Relaxed structures from a DFT study of these cases:
- interstitial B in NiSi2 (Fm-3m)
- B on Ni's site in NiSi2 (Fm-3m)
- B on Si's site in NiSi2 (Fm-3m)

They can include metastable forms and reference structures, such as a clean host or a free molecule. Learned potentials proposed many of the starting structures, and made any amorphous part.

A periodic cell (BNi64Si128), relaxed in r2SCAN:
193
Lattice="0 10.7726 10.7726 10.7726 0 10.7726 10.7726 10.7726 0" pbc="T T T"
Ni 5.369 5.369 -0.001
Si 1.324 1.324 1.324
Si 3.967 3.967 1.292
Si 6.722 6.722 1.344
Si 9.409 9.409 1.334
Ni 5.358 2.7 2.7
Ni 2.7 5.358 2.7
Ni 8.083 5.395 2.701
Ni 5.395 8.083 2.701
B 3.277 3.277 3.277
Si 3.967 1.292 3.967
Si 1.292 3.967 3.967
Si 9.43 6.744 4.05
Si 6.744 9.43 4.05
Si 9.439 9.439 4.03
Si 12.098 9.406 4.032
Si 9.406 12.098 4.032
Si 12.098 12.098 4.008
Si 6.79 4.067 4.067
Si 4.067 6.79 4.067
Si 6.8 6.8 4.06
Si 4.346 4.346 4.346
Ni 5.369 -0.001 5.369
Ni 2.7 2.7 5.358
Ni 8.083 2.701 5.395
Ni -0.001 5.369 5.369
Ni 10.773 5.393 5.393
Ni 2.701 8.083 5.395
Ni 8.132 8.132 5.411
Ni 13.458 8.075 5.381
Ni 5.393 10.773 5.393
Ni 10.776 10.776 5.383
Ni 8.075 13.458 5.381
Ni 5.556 5.556 5.556
Si 6.722 1.344 6.722
Si 9.43 4.05 6.744
Si 1.344 6.722 6.722
Si 12.124 6.739 6.739
Si 4.05 9.43 6.744
Si 12.127 9.436 6.731
Si 14.805 9.43 6.724
Si 6.739 12.124 6.739
Si 9.436 12.127 6.731
Si 12.133 12.133 6.713
Si 14.816 12.133 6.712
Si 9.43 14.805 6.724
Si 12.133 14.816 6.712
Si 4.067 4.067 6.79
Si 6.8 4.06 6.8
Si 4.06 6.8 6.8
Si 6.839 6.839 6.839
Si 9.457 6.753 6.753
Si 6.753 9.457 6.753
Si 9.458 9.458 6.757
Ni 5.395 2.701 8.083
Ni 2.701 5.395 8.083
Ni 8.132 5.411 8.132
Ni 13.458 5.381 8.075
Ni 5.411 8.132 8.132
Ni 10.794 8.096 8.096
Ni 8.096 10.794 8.096
Ni 13.471 10.786 8.073
Ni 5.381 13.458 8.075
Ni 10.786 13.471 8.073
Si 9.409 1.334 9.409
Si 6.744 4.05 9.43
Si 9.439 4.03 9.439
Si 12.098 4.032 9.406
Si 4.05 6.744 9.43
Si 12.127 6.731 9.436
Si 14.805 6.724 9.43
Si 1.334 9.409 9.409
Si 4.03 9.439 9.439
Si 9.437 9.437 9.437
Si 12.136 9.437 9.437
Si 14.806 9.422 9.422
Si 17.493 9.416 9.416
Si 4.032 12.098 9.406
Si 6.731 12.127 9.436
Si 9.437 12.136 9.437
Si 12.124 12.124 9.424
Si 14.815 12.124 9.422
Si 17.497 12.108 9.416
Si 6.724 14.805 9.43
Si 9.422 14.806 9.422
Si 12.124 14.815 9.422
Si 14.817 14.817 9.443
Si 9.416 17.493 9.416
Si 12.108 17.497 9.416
Si 6.753 6.753 9.457
Si 9.458 6.757 9.458
Si 6.757 9.458 9.458
Ni 5.393 5.393 10.773
Ni 10.776 5.383 10.776
Ni 8.096 8.096 10.794
Ni 13.471 8.073 10.786
Ni 5.383 10.776 10.776
Ni 10.781 10.781 10.781
Ni 16.152 10.766 10.766
Ni 8.073 13.471 10.786
Ni 13.469 13.469 10.774
Ni 18.837 13.454 10.756
Ni 10.766 16.152 10.766
Ni 13.454 18.837 10.756
Si 9.406 4.032 12.098
Si 12.098 4.008 12.098
Si 6.739 6.739 12.124
Si 9.436 6.731 12.127
Si 12.133 6.713 12.133
Si 14.816 6.712 12.133
Si 4.032 9.406 12.098
Si 6.731 9.436 12.127
Si 9.437 9.437 12.136
Si 12.124 9.424 12.124
Si 14.815 9.422 12.124
Si 17.497 9.416 12.108
Si 4.008 12.098 12.098
Si 6.713 12.133 12.133
Si 9.424 12.124 12.124
Si 12.124 12.124 12.124
Si 14.811 12.115 12.115
Si 17.498 12.112 12.112
Si 20.174 12.092 12.092
Si 6.712 14.816 12.133
Si 9.422 14.815 12.124
Si 12.115 14.811 12.115
Si 14.814 14.814 12.12
Si 17.505 14.807 12.114
Si 9.416 17.497 12.108
Si 12.112 17.498 12.112
Si 14.807 17.505 12.114
Si 12.092 20.174 12.092
Ni 21.489 13.429 13.429
Ni 13.429 21.489 13.429
Ni 8.075 5.381 13.458
Ni 5.381 8.075 13.458
Ni 10.786 8.073 13.471
Ni 8.073 10.786 13.471
Ni 13.469 10.774 13.469
Ni 18.837 10.756 13.454
Ni 10.774 13.469 13.469
Ni 16.16 13.462 13.462
Ni 13.462 16.16 13.462
Ni 10.756 18.837 13.454
Si 9.43 6.724 14.805
Si 12.133 6.712 14.816
Si 6.724 9.43 14.805
Si 9.422 9.422 14.806
Si 12.124 9.422 14.815
Si 14.817 9.443 14.817
Si 6.712 12.133 14.816
Si 9.422 12.124 14.815
Si 12.115 12.115 14.811
Si 14.814 12.12 14.814
Si 17.505 12.114 14.807
Si 9.443 14.817 14.817
Si 12.12 14.814 14.814
Si 14.808 14.808 14.808
Si 17.503 14.809 14.809
Si 20.182 14.799 14.799
Si 12.114 17.505 14.807
Si 14.809 17.503 14.809
Si 17.5 17.5 14.803
Si 14.799 20.182 14.799
Ni 18.844 18.844 16.147
Ni 10.766 10.766 16.152
Ni 13.462 13.462 16.16
Ni 16.154 16.154 16.154
Si 9.416 9.416 17.493
Si 12.108 9.416 17.497
Si 9.416 12.108 17.497
Si 12.112 12.112 17.498
Si 14.807 12.114 17.505
Si 12.114 14.807 17.505
Si 14.809 14.809 17.503
Si 17.5 14.803 17.5
Si 14.803 17.5 17.5
Si 17.5 17.5 17.5
Si 20.191 17.489 17.489
Si 17.489 20.191 17.489
Ni 13.454 10.756 18.837
Ni 10.756 13.454 18.837
Ni 18.844 16.147 18.844
Ni 16.147 18.844 18.844
Ni 21.532 18.835 18.835
Ni 18.835 21.532 18.835
Si 12.092 12.092 20.174
Si 14.799 14.799 20.182
Si 17.489 17.489 20.191
Si 20.177 20.177 20.177
Ni 13.429 13.429 21.489
Ni 18.835 18.835 21.532
Ni 21.519 21.519 21.519

A periodic cell (BNi64Si128), relaxed in r2SCAN:
193
Lattice="0 10.7726 10.7726 10.7726 0 10.7726 10.7726 10.7726 0" pbc="T T T"
Ni 10.786 10.766 0.025
Si 4.109 4.324 1.312
Si 6.745 6.757 1.343
Si 1.441 1.417 1.442
Si 9.435 9.429 1.358
B 3.264 2.693 1.883
Ni 5.318 2.693 2.696
Ni 8.05 5.369 2.688
Ni 8.079 10.769 2.702
Si 6.679 4.038 4.029
Si 1.357 4.057 4.029
Si 6.723 6.731 4.04
Si 9.405 6.705 4.042
Si 6.739 9.426 4.044
Si 9.425 9.415 4.04
Si 12.129 12.102 4.029
Si 3.986 1.326 4.053
Si 3.986 4.06 4.053
Si 4.047 6.778 4.074
Si 12.099 9.378 4.054
Si 9.427 12.109 4.05
Ni 8.043 2.693 5.365
Ni 5.382 5.405 5.406
Ni 10.761 5.369 5.39
Ni 8.08 8.067 5.388
Ni 13.457 8.051 5.405
Ni 5.391 10.772 5.391
Ni 10.777 10.754 5.388
Ni 16.155 10.754 5.406
Ni 8.085 13.466 5.387
Ni 13.442 13.466 5.403
Si 6.725 1.343 6.733
Si 4.031 4.043 6.726
Si 6.725 4.043 6.733
Si 9.409 4.023 6.726
Si 1.346 6.746 6.738
Si 4.029 6.74 6.736
Si 6.741 6.721 6.74
Si 9.425 6.721 6.738
Si 12.108 6.718 6.736
Si 4.047 9.425 6.736
Si 6.737 9.417 6.727
Si 9.434 9.409 6.729
Si 12.119 9.413 6.738
Si 14.802 9.419 6.736
Si 6.749 12.115 6.724
Si 9.434 12.114 6.724
Si 12.108 12.115 6.734
Si 14.804 12.116 6.726
Si 9.434 14.818 6.724
Si 12.108 14.816 6.734
Ni 8.09 0.014 8.089
Ni 5.376 2.693 8.071
Ni 10.764 2.693 8.073
Ni 8.09 5.372 8.089
Ni 13.469 5.4 8.067
Ni 5.394 8.066 8.074
Ni 10.773 8.065 8.086
Ni 16.166 8.093 8.074
Ni 2.696 10.759 8.067
Ni 8.096 10.759 8.063
Ni 13.46 10.774 8.077
Ni 5.411 13.466 8.054
Ni 10.762 13.466 8.08
Ni 13.46 16.158 8.077
Si 9.448 1.347 9.448
Si 6.736 4.027 9.424
Si 9.448 4.039 9.448
Si 12.113 4.059 9.424
Si 4.045 6.719 9.419
Si 6.742 6.721 9.425
Si 9.436 6.717 9.437
Si 12.124 6.725 9.438
Si 14.81 6.757 9.405
Si 1.352 9.434 9.438
Si 4.037 9.402 9.405
Si 6.765 9.395 9.399
Si 9.431 9.415 9.425
Si 12.112 9.431 9.421
Si 14.817 9.44 9.419
Si 17.515 9.438 9.425
Si 4.061 12.101 9.388
Si 6.75 12.111 9.399
Si 9.421 12.117 9.419
Si 12.113 12.121 9.423
Si 14.81 12.121 9.421
Si 17.509 12.132 9.424
Si 6.75 14.821 9.399
Si 9.421 14.815 9.419
Si 12.113 14.811 9.423
Si 14.81 14.811 9.421
Si 9.431 17.516 9.425
Si 12.112 17.501 9.421
Ni 5.432 10.717 10.717
Ni 8.087 2.693 10.776
Ni 5.394 5.376 10.77
Ni 10.786 5.393 10.798
Ni 8.09 8.064 10.772
Ni 13.467 8.106 10.761
Ni 18.863 8.095 10.772
Ni 10.764 10.775 10.771
Ni 16.166 10.782 10.77
Ni 8.074 13.466 10.761
Ni 13.463 13.466 10.77
Ni 10.764 16.157 10.771
Ni 13.467 18.826 10.761
Si 9.44 4.043 12.128
Si 6.74 6.722 12.119
Si 9.435 6.73 12.131
Si 12.101 6.776 12.124
Si 14.818 6.819 12.105
Si 4.046 9.34 12.105
Si 6.745 9.402 12.115
Si 9.408 9.44 12.119
Si 12.111 9.434 12.12
Si 17.513 9.437 12.119
Si 14.814 9.456 12.119
Si 4.109 11.834 12.084
Si 6.72 12.126 12.106
Si 9.416 12.121 12.116
Si 12.112 12.122 12.119
Si 14.814 12.124 12.119
Si 17.52 12.121 12.122
Si 20.213 12.116 12.128
Si 6.72 14.806 12.106
Si 9.416 14.811 12.116
Si 12.112 14.809 12.119
Si 14.814 14.807 12.119
Si 17.52 14.811 12.122
Si 9.408 17.492 12.119
Si 12.111 17.498 12.12
Si 14.814 17.476 12.119
Si 12.101 20.156 12.124
Si 12.213 3.97 12.215
Ni 13.463 5.524 13.49
Ni 10.745 8.12 13.475
Ni 16.163 8.1 13.467
Ni 8.05 10.79 13.461
Ni 13.461 10.78 13.47
Ni 10.761 13.466 13.463
Ni 16.165 13.466 13.467
Ni 21.505 13.466 13.495
Ni 13.461 16.152 13.47
Ni 18.851 16.163 13.475
Ni 10.745 18.812 13.475
Ni 16.163 18.832 13.467
Ni 13.463 21.407 13.49
Si 9.425 6.744 14.813
Si 12.099 6.781 14.827
Si 6.723 9.428 14.813
Si 12.11 9.442 14.821
Si 14.809 9.435 14.819
Si 9.405 9.454 14.814
Si 6.679 12.121 14.802
Si 9.406 12.124 14.809
Si 12.112 12.128 14.816
Si 14.815 12.121 14.817
Si 17.512 12.12 14.815
Si 9.406 14.808 14.809
Si 12.112 14.804 14.816
Si 14.815 14.81 14.817
Si 17.512 14.811 14.815
Si 20.2 14.823 14.823
Si 12.11 17.489 14.821
Si 14.809 17.497 14.819
Si 17.512 17.506 14.817
Si 14.819 20.154 14.847
Ni 10.777 5.405 16.161
Ni 8.08 8.092 16.16
Ni 13.457 8.108 16.178
Ni 10.761 10.79 16.163
Ni 13.468 13.466 16.166
Ni 16.164 16.16 16.163
Si 9.425 9.438 17.511
Si 12.108 9.441 17.508
Si 9.409 12.136 17.499
Si 12.119 12.12 17.514
Si 14.816 12.117 17.506
Si 12.119 14.811 17.514
Si 14.816 14.815 17.506
Si 17.521 14.817 17.497
Si 14.819 17.507 17.509
Si 17.51 17.515 17.5
Si 20.206 17.522 17.502
Si 17.514 20.21 17.512
Ni 18.868 16.172 18.836
Ni 10.773 8.094 18.858
Si 12.113 12.1 20.197
Si 14.834 14.83 20.16
Si 17.537 17.537 20.171
Si 20.208 20.214 20.21
Ni 13.448 13.466 21.406
Ni 16.204 16.214 21.489

A periodic cell (BNi64Si128), relaxed in r2SCAN:
193
Lattice="0 10.7726 10.7726 10.7726 0 10.7726 10.7726 10.7726 0" pbc="T T T"
Si 4.102 4.087 1.322
Si 9.385 9.404 1.339
Si 6.754 6.753 1.352
Si 0.901 1.062 1.488
B 2.457 2.065 1.71
Ni 2.659 0.083 2.714
Ni 2.737 5.415 2.708
Ni 8.108 5.414 2.701
Ni 5.393 8.079 2.703
Ni 10.771 8.093 2.695
Si 4.048 1.409 4.027
Si 1.327 4.025 4.022
Si 4.057 4.035 4.03
Si 6.765 4.062 4.048
Si 6.74 6.733 4.048
Si 12.099 9.465 4.048
Si 4.06 6.728 4.053
Si 9.442 6.745 4.053
Si 6.726 9.41 4.057
Si 9.413 9.424 4.051
Si 9.345 12.081 4.116
Si 12.055 12.146 4.109
Ni 5.389 0.024 5.376
Ni 2.686 2.713 5.395
Ni 8.096 2.704 5.392
Ni 5.407 5.381 5.401
Ni 10.785 5.392 5.396
Ni 2.699 8.069 5.383
Ni 8.084 8.07 5.404
Ni 13.458 8.117 5.364
Ni 10.734 10.749 5.444
Ni 5.385 10.763 5.397
Si 6.728 1.362 6.721
Si 4.037 4.049 6.73
Si 6.749 4.039 6.746
Si 9.437 4.044 6.74
Si 1.343 6.724 6.715
Si 4.047 6.727 6.731
Si 12.131 6.748 6.728
Si 4.046 9.405 6.73
Si 6.736 9.418 6.742
Si 14.81 9.448 6.716
Si 6.733 12.103 6.743
Si 12.11 12.123 6.734
Si 14.807 12.13 6.719
Si 9.42 14.812 6.728
Si 12.113 14.823 6.732
Si 6.749 6.72 6.751
Si 9.435 6.724 6.752
Si 9.424 9.395 6.773
Si 12.108 9.414 6.755
Si 9.402 12.122 6.755
Ni 5.377 2.699 8.072
Ni 2.69 5.396 8.079
Ni 8.102 5.377 8.106
Ni 10.785 8.044 8.118
Ni 5.396 8.065 8.083
Ni 16.151 8.094 8.058
Ni 2.705 10.75 8.055
Ni 8.08 10.757 8.097
Ni 13.461 10.782 8.07
Ni 10.77 13.47 8.077
Si 9.396 1.352 9.397
Si 6.72 4.044 9.425
Si 12.141 4.025 9.424
Si 4.036 6.737 9.427
Si 6.744 6.724 9.436
Si 14.825 6.742 9.417
Si 1.339 9.413 9.389
Si 4.048 9.42 9.417
Si 6.753 9.396 9.431
Si 9.435 9.408 9.439
Si 12.13 9.42 9.43
Si 14.802 9.428 9.415
Si 17.495 9.429 9.411
Si 4.089 12.098 9.364
Si 6.746 12.127 9.413
Si 9.434 12.114 9.427
Si 12.117 12.12 9.425
Si 14.807 12.122 9.419
Si 17.488 12.115 9.409
Si 6.75 14.824 9.411
Si 9.431 14.825 9.414
Si 12.117 14.819 9.422
Si 14.808 14.818 9.423
Si 9.423 17.51 9.412
Si 12.116 17.517 9.414
Si 9.448 4.021 9.455
Si 9.46 6.69 9.471
Si 12.13 6.686 9.464
Ni 10.815 5.308 10.837
Ni 2.688 8.089 10.767
Ni 8.103 8.053 10.788
Ni 13.475 8.072 10.772
Ni 5.424 10.753 10.752
Ni 10.781 10.766 10.775
Ni 16.148 10.765 10.766
Ni 8.097 13.477 10.76
Ni 13.463 13.47 10.77
Ni 18.812 13.462 10.76
Ni 10.772 16.172 10.766
Ni 16.149 16.165 10.775
Si 9.393 4.025 12.143
Si 6.712 6.749 12.126
Si 9.452 6.696 12.135
Si 12.139 6.708 12.134
Si 14.839 6.737 12.112
Si 6.75 9.419 12.118
Si 9.436 9.418 12.126
Si 12.124 9.409 12.121
Si 14.813 9.417 12.122
Si 17.492 9.415 12.112
Si 4.014 9.473 12.115
Si 6.791 12.128 12.108
Si 9.444 12.123 12.116
Si 12.122 12.118 12.122
Si 14.803 12.118 12.118
Si 17.461 12.114 12.123
Si 20.063 12.107 12.107
Si 4.235 12.156 12.067
Si 9.434 14.825 12.119
Si 12.119 14.819 12.117
Si 14.805 14.819 12.122
Si 17.493 14.818 12.122
Si 6.776 14.855 12.107
Si 9.428 17.522 12.112
Si 12.115 17.506 12.118
Si 14.804 17.52 12.117
Si 12.102 20.166 12.106
Si 12.263 3.869 12.273
Ni 5.354 8.119 13.457
Ni 10.778 8.075 13.473
Ni 8.091 10.779 13.464
Ni 13.466 10.767 13.468
Ni 18.814 10.755 13.474
Ni 5.474 13.502 13.459
Ni 10.776 13.473 13.468
Ni 16.146 13.468 13.474
Ni 13.46 16.169 13.466
Ni 18.811 16.18 13.473
Ni 21.356 13.429 13.55
Si 9.418 6.731 14.805
Si 12.127 6.723 14.81
Si 6.724 9.443 14.803
Si 9.431 9.427 14.806
Si 12.123 9.418 14.815
Si 14.813 9.42 14.816
Si 6.755 12.134 14.817
Si 9.433 12.124 14.816
Si 12.122 12.12 14.817
Si 14.807 12.114 14.821
Si 17.486 12.119 14.827
Si 9.438 14.824 14.819
Si 12.124 14.818 14.819
Si 14.801 14.821 14.814
Si 17.489 14.818 14.822
Si 20.134 14.83 14.842
Si 12.116 17.518 14.815
Si 14.802 17.53 14.805
Si 17.477 17.535 14.8
Si 14.791 20.258 14.793
Ni 8.07 8.087 16.143
Ni 21.536 16.154 16.148
Ni 10.778 10.772 16.162
Ni 13.465 13.465 16.169
Ni 18.811 13.47 16.192
Ni 16.146 16.179 16.151
Si 9.417 9.426 17.489
Si 12.124 9.415 17.492
Si 9.427 12.12 17.5
Si 12.121 12.115 17.522
Si 14.819 12.12 17.506
Si 12.122 14.813 17.519
Si 14.819 14.819 17.499
Si 17.498 14.836 17.497
Si 14.801 17.536 17.482
Si 17.5 17.517 17.493
Si 20.194 17.507 17.479
Si 17.491 20.21 17.481
Ni 10.765 8.065 18.818
Ni 8.058 10.774 18.825
Ni 10.764 13.463 18.843
Ni 16.191 13.475 18.821
Ni 13.477 16.182 18.828
Ni 18.856 16.172 18.833
Si 14.889 14.877 20.145
Si 20.163 20.168 20.143
Si 12.137 12.121 20.196
Si 17.519 17.533 20.167
Ni 13.614 13.533 21.367
Ni 16.224 16.214 21.523
Ni 18.843 18.854 21.527
Ni 21.469 21.486 21.453

A periodic cell (BNi63Si128), relaxed in r2SCAN:
192
Lattice="0 10.7726 10.7726 10.7726 0 10.7726 10.7726 10.7726 0" pbc="T T T"
B 0 0 0
Ni 2.677 2.677 0
Ni 5.386 5.386 0
Ni 8.096 8.096 0
Si 1.323 1.323 1.323
Si 4.033 4.033 1.345
Si 6.739 6.739 1.345
Si 9.45 9.45 1.323
Ni 2.677 0 2.677
Ni 0 2.677 2.677
Ni 5.388 2.693 2.693
Ni 2.693 5.388 2.693
Ni 8.079 5.385 2.693
Ni 5.385 8.079 2.693
Ni 10.773 8.096 2.677
Ni 8.096 10.773 2.677
Si 4.033 1.345 4.033
Si 1.345 4.033 4.033
Si 4.04 4.04 4.04
Si 6.733 4.04 4.04
Si 4.04 6.733 4.04
Si 6.733 6.733 4.04
Si 9.428 6.739 4.033
Si 6.739 9.428 4.033
Si 9.427 9.427 4.048
Si 12.118 9.427 4.048
Si 9.427 12.118 4.048
Si 12.118 12.118 4.048
Ni 5.386 0 5.386
Ni 2.693 2.693 5.388
Ni 8.079 2.693 5.385
Ni 0 5.386 5.386
Ni 5.386 5.386 5.386
Ni 10.773 5.386 5.386
Ni 2.693 8.079 5.385
Ni 8.079 8.079 5.388
Ni 13.466 8.079 5.388
Ni 5.386 10.773 5.386
Ni 10.773 10.773 5.402
Ni 8.079 13.466 5.388
Si 6.739 1.345 6.739
Si 4.04 4.04 6.733
Si 6.733 4.04 6.733
Si 9.428 4.033 6.739
Si 1.345 6.739 6.739
Si 4.04 6.733 6.733
Si 6.733 6.733 6.733
Si 9.426 6.733 6.733
Si 12.12 6.733 6.733
Si 4.033 9.428 6.739
Si 6.733 9.426 6.733
Si 9.424 9.424 6.734
Si 12.121 9.424 6.734
Si 14.813 9.426 6.733
Si 6.733 12.12 6.733
Si 9.424 12.121 6.734
Si 12.121 12.121 6.734
Si 14.813 12.12 6.733
Si 9.426 14.813 6.733
Si 12.12 14.813 6.733
Ni 8.096 0 8.096
Ni 5.385 2.693 8.079
Ni 10.773 2.677 8.096
Ni 2.693 5.385 8.079
Ni 8.079 5.388 8.079
Ni 13.466 5.388 8.079
Ni 0 8.096 8.096
Ni 5.388 8.079 8.079
Ni 10.773 8.08 8.08
Ni 16.157 8.079 8.079
Ni 2.677 10.773 8.096
Ni 8.08 10.773 8.08
Ni 13.465 10.773 8.08
Ni 5.388 13.466 8.079
Ni 10.773 13.465 8.08
Ni 8.079 16.157 8.079
Si 9.45 1.323 9.45
Si 6.739 4.033 9.428
Si 9.427 4.048 9.427
Si 12.118 4.048 9.427
Si 4.033 6.739 9.428
Si 6.733 6.733 9.426
Si 9.424 6.734 9.424
Si 12.121 6.734 9.424
Si 14.813 6.733 9.426
Si 1.323 9.45 9.45
Si 4.048 9.427 9.427
Si 6.734 9.424 9.424
Si 9.426 9.426 9.426
Si 12.119 9.426 9.426
Si 14.811 9.424 9.424
Si 17.497 9.427 9.427
Si 4.048 12.118 9.427
Si 6.734 12.121 9.424
Si 9.426 12.119 9.426
Si 12.119 12.119 9.426
Si 14.811 12.121 9.424
Si 17.497 12.118 9.427
Si 6.733 14.813 9.426
Si 9.424 14.811 9.424
Si 12.121 14.811 9.424
Si 14.813 14.813 9.426
Si 9.427 17.497 9.427
Si 12.118 17.497 9.427
Ni 8.096 2.677 10.773
Ni 5.386 5.386 10.773
Ni 10.773 5.402 10.773
Ni 2.677 8.096 10.773
Ni 8.08 8.08 10.773
Ni 13.465 8.08 10.773
Ni 5.402 10.773 10.773
Ni 10.773 10.773 10.773
Ni 16.143 10.773 10.773
Ni 8.08 13.465 10.773
Ni 13.465 13.465 10.773
Ni 10.773 16.143 10.773
Si 9.427 4.048 12.118
Si 12.118 4.048 12.118
Si 6.733 6.733 12.12
Si 9.424 6.734 12.121
Si 12.121 6.734 12.121
Si 14.813 6.733 12.12
Si 4.048 9.427 12.118
Si 6.734 9.424 12.121
Si 9.426 9.426 12.119
Si 12.119 9.426 12.119
Si 14.811 9.424 12.121
Si 17.497 9.427 12.118
Si 4.048 12.118 12.118
Si 6.734 12.121 12.121
Si 9.426 12.119 12.119
Si 12.119 12.119 12.119
Si 14.811 12.121 12.121
Si 17.497 12.118 12.118
Si 20.222 12.096 12.096
Si 6.733 14.813 12.12
Si 9.424 14.811 12.121
Si 12.121 14.811 12.121
Si 14.813 14.813 12.12
Si 17.512 14.806 12.118
Si 9.427 17.497 12.118
Si 12.118 17.497 12.118
Si 14.806 17.512 12.118
Si 12.096 20.222 12.096
Ni 8.079 5.388 13.466
Ni 5.388 8.079 13.466
Ni 10.773 8.08 13.465
Ni 8.08 10.773 13.465
Ni 13.465 10.773 13.465
Ni 10.773 13.465 13.465
Ni 16.157 13.466 13.466
Ni 13.466 16.157 13.466
Si 9.426 6.733 14.813
Si 12.12 6.733 14.813
Si 6.733 9.426 14.813
Si 9.424 9.424 14.811
Si 12.121 9.424 14.811
Si 14.813 9.426 14.813
Si 6.733 12.12 14.813
Si 9.424 12.121 14.811
Si 12.121 12.121 14.811
Si 14.813 12.12 14.813
Si 17.512 12.118 14.806
Si 9.426 14.813 14.813
Si 12.12 14.813 14.813
Si 14.812 14.812 14.812
Si 17.506 14.812 14.812
Si 20.2 14.806 14.806
Si 12.118 17.512 14.806
Si 14.812 17.506 14.812
Si 17.505 17.505 14.812
Si 14.806 20.2 14.806
Ni 10.773 10.773 16.143
Ni 8.079 8.079 16.157
Ni 13.466 13.466 16.157
Ni 16.159 16.159 16.159
Si 9.427 9.427 17.497
Si 12.118 9.427 17.497
Si 9.427 12.118 17.497
Si 12.118 12.118 17.497
Si 14.806 12.118 17.512
Si 12.118 14.806 17.512
Si 14.812 14.812 17.506
Si 17.505 14.812 17.505
Si 14.812 17.505 17.505
Si 17.506 17.506 17.506
Si 20.2 17.512 17.512
Si 17.512 20.2 17.512
Si 12.096 12.096 20.222
Si 14.806 14.806 20.2
Si 17.512 17.512 20.2
Si 20.222 20.222 20.222
